Relaxed point defects in ScPO4 (I41/amd)

Each is one defect in a periodic cell, named by the atoms that it adds and removes. Nearby atoms may have rearranged, and its site needn't be the most stable one. Unless it was free, the lattice is the bulk crystal's, which may come from another functional.

One interstitial Mn atom (MnO168P42Sc42, charge +2, atomic moments summing to 4.8 μB), relaxed in r2SCAN:
253
Lattice="0 13.1808 5.7934 13.1808 6.5904 0 3.2952 3.2952 -14.4835" pbc="T T T"
P 6.734 5.066 -13.763
O 16.227 10.419 -13.273
O 6.68 6.201 -12.762
O 13.174 10.353 -12.792
P 3.137 5.067 -12.312
Sc 13.115 8.241 -12.298
Sc 6.586 8.301 -12.304
O 4.482 8.24 -11.846
O 8.684 8.248 -11.823
O 11.052 8.253 -11.831
O 15.288 14.836 -11.828
O 4.448 4.898 -11.493
O 8.68 11.547 -11.329
O 11.048 11.534 -11.335
O 15.224 11.656 -11.278
P 3.301 8.231 -10.868
P 9.871 8.25 -10.852
Sc 6.585 11.539 -10.86
Sc 6.702 5.006 -10.805
Sc 13.114 11.547 -10.845
O 6.588 7.063 -10.379
O 6.582 9.433 -10.376
O 13.176 9.431 -10.389
O 13.172 13.646 -10.39
O 6.556 13.654 -10.357
O 13.195 16.021 -10.388
O 3.257 2.85 -9.941
O 3.33 7.032 -9.908
O 9.886 7.062 -9.883
O 3.306 9.407 -9.885
O 9.874 9.435 -9.881
O 9.898 13.65 -9.884
O 9.888 16.021 -9.88
O 16.453 20.217 -9.903
Sc 3.267 4.948 -9.374
P 6.59 8.247 -9.402
P 13.176 8.246 -9.412
Sc 3.293 11.476 -9.431
Sc 9.877 11.537 -9.406
P 6.621 14.837 -9.401
P 13.198 14.833 -9.42
O 5.412 4.927 -8.983
O 7.78 4.935 -8.934
O 5.396 11.511 -8.928
O 7.772 11.521 -8.936
O 11.984 11.539 -8.928
O 14.356 11.53 -8.921
O 12.011 18.123 -8.938
O 14.381 18.139 -8.941
O 14.389 14.816 -8.454
O 14.29 21.4 -8.455
O 5.403 8.234 -8.436
O 7.779 8.236 -8.439
O 14.371 8.247 -8.449
O 11.995 8.251 -8.435
O 7.801 14.783 -8.421
O 12.018 14.841 -8.44
O 5.424 14.871 -8.396
P 6.577 4.931 -7.971
Sc 3.307 8.217 -7.961
Sc 9.888 8.247 -7.958
P 6.588 11.48 -7.97
P 13.17 11.536 -7.951
Sc 3.078 14.628 -8.033
Sc 9.954 14.835 -7.976
P 13.198 18.128 -7.964
O 3.299 3.749 -7.501
O 3.302 6.111 -7.496
O 9.891 6.137 -7.489
O 3.297 10.309 -7.486
O 9.876 10.354 -7.485
O 3.296 12.666 -7.495
O 9.885 12.729 -7.484
O 9.886 16.947 -7.482
O 9.904 19.319 -7.483
Mn 4.948 16.493 -7.168
O 6.567 6.118 -7.007
O 6.593 10.307 -6.993
O 13.167 10.35 -6.98
O 6.587 12.664 -6.985
O 13.174 12.725 -6.985
O 13.207 16.941 -6.997
O 6.857 17.016 -7.003
O 13.191 19.317 -6.995
P 3.295 4.929 -6.513
Sc 6.594 8.211 -6.513
Sc 13.176 8.248 -6.515
P 3.301 11.482 -6.507
P 9.884 11.539 -6.512
Sc 6.825 14.612 -6.454
Sc 13.22 14.834 -6.515
P 9.922 18.135 -6.512
O 4.454 14.829 -6.068
O 15.259 21.369 -6.062
O 2.123 8.225 -6.044
O 4.49 8.22 -6.038
O 8.7 8.235 -6.04
O 11.076 8.246 -6.031
O 8.782 14.814 -6.028
O 11.131 14.84 -6.035
O 2.105 4.933 -5.552
O 4.493 11.511 -5.55
O 4.479 4.928 -5.546
O 8.693 11.548 -5.542
O 11.067 11.535 -5.539
O 11.109 18.126 -5.546
O 15.299 18.105 -5.541
O 8.75 18.152 -5.512
Sc 6.584 4.933 -5.066
P 3.305 8.227 -5.066
P 9.884 8.24 -5.066
Sc 13.174 11.548 -5.065
P 3.248 14.815 -5.073
Sc 13.196 18.126 -5.064
Sc 6.596 11.467 -5.044
P 9.969 14.832 -5.045
O 6.589 15.988 -4.66
O 6.582 7.034 -4.591
O 6.584 9.401 -4.591
O 13.201 9.433 -4.576
O 6.623 13.617 -4.58
O 13.197 13.653 -4.587
O 13.207 16.026 -4.591
O 13.17 20.242 -4.593
O 3.292 2.831 -4.097
O 3.295 7.044 -4.094
O 9.883 7.055 -4.091
O 3.302 9.417 -4.098
O 9.876 9.427 -4.093
O 3.3 13.637 -4.11
O 9.935 13.647 -4.083
O 9.927 16.027 -4.095
Sc 3.285 4.952 -3.621
P 6.578 8.217 -3.616
P 13.192 8.244 -3.615
Sc 3.298 11.512 -3.609
Sc 9.885 11.533 -3.614
P 6.593 14.836 -3.63
P 13.196 14.841 -3.618
Sc 9.929 18.139 -3.604
O 5.384 4.929 -3.144
O 7.758 4.946 -3.15
O 1.182 4.96 -3.15
O 5.404 11.524 -3.149
O 7.774 11.514 -3.143
O 11.989 11.547 -3.148
O 12.01 18.136 -3.14
O 14.38 18.141 -3.138
O 5.394 14.84 -2.683
O 7.78 14.86 -2.668
O 1.179 1.644 -2.605
O 5.391 8.227 -2.648
O 7.763 8.227 -2.645
O 11.992 8.241 -2.648
O 12.008 14.849 -2.647
O 14.377 14.841 -2.64
P 6.573 4.944 -2.174
Sc 3.289 8.24 -2.168
Sc 9.846 8.248 -2.181
P 6.588 11.528 -2.169
P 13.177 11.557 -2.182
Sc 3.288 14.819 -2.166
Sc 9.901 14.836 -2.162
P 13.194 18.14 -2.166
O 3.247 3.753 -1.684
O 3.278 6.133 -1.7
O 9.842 6.134 -1.697
O 3.294 10.352 -1.691
O 9.878 10.354 -1.695
O 3.3 12.724 -1.698
O 9.874 12.727 -1.698
O 9.895 16.946 -1.697
O 6.582 3.757 -1.202
O 6.566 6.13 -1.202
O 6.579 10.347 -1.193
O 13.177 10.367 -1.209
O 6.588 12.726 -1.214
O 13.177 12.739 -1.206
O 6.569 16.925 -1.214
O 13.19 16.955 -1.192
O 13.188 19.326 -1.193
Sc 13.084 8.296 -0.777
P 3.271 4.955 -0.724
Sc 6.568 8.238 -0.721
P 3.295 11.54 -0.721
P 9.875 11.542 -0.725
Sc 6.599 14.823 -0.729
Sc 13.181 14.855 -0.73
P 9.887 18.131 -0.723
O 11.024 8.259 -0.273
O 2.11 14.828 -0.253
O 4.484 14.826 -0.253
O 8.702 14.835 -0.256
O 11.075 14.837 -0.25
O 8.661 8.236 -0.246
O 2.098 8.258 -0.239
O 4.47 8.253 -0.242
O 2.128 1.593 -0.086
O 8.645 4.945 0.246
O 4.462 4.957 0.243
O 8.69 11.539 0.249
O 11.063 11.547 0.247
O 8.693 18.127 0.241
O 2.092 4.955 0.256
O 2.11 11.547 0.256
O 4.478 11.544 0.255
O 11.069 18.134 0.256
Sc 6.555 4.953 0.724
P 9.847 8.246 0.721
P 3.285 8.262 0.728
Sc 6.589 11.533 0.725
Sc 13.163 11.601 0.712
P 3.296 14.829 0.716
P 9.887 14.835 0.721
Sc 13.177 18.138 0.725
O 6.562 7.057 1.207
O 6.572 9.432 1.207
O 13.075 9.496 1.172
O 6.599 13.639 1.188
O 13.182 13.667 1.196
O 6.598 16.012 1.187
O 13.179 16.042 1.216
O 13.199 20.239 1.213
O 3.285 7.078 1.704
O 3.287 9.444 1.708
O 9.858 9.43 1.692
O 3.291 13.649 1.703
O 9.886 13.648 1.692
O 9.888 16.021 1.693
P 6.565 8.245 2.175
Sc 3.298 11.54 2.168
Sc 9.878 11.542 2.169
P 6.599 14.825 2.158
P 13.179 14.848 2.173
Sc 9.867 18.129 2.162
O 7.772 11.545 2.648
O 5.394 11.539 2.665
O 1.191 11.563 2.678
O 11.987 18.154 2.665
O 5.411 14.824 3.126
O 7.783 14.828 3.136
O 11.994 14.826 3.146
O 1.183 8.244 3.151
P 6.591 11.54 3.625
Sc 3.319 14.848 3.579
Sc 9.891 14.826 3.61
P 13.174 18.14 3.627
O 3.331 12.75 4.148
O 9.837 16.936 4.084
O 13.168 19.292 4.652
P 9.807 18.121 5.048
Sc 6.646 14.845 5.051
O 4.534 14.964 5.478
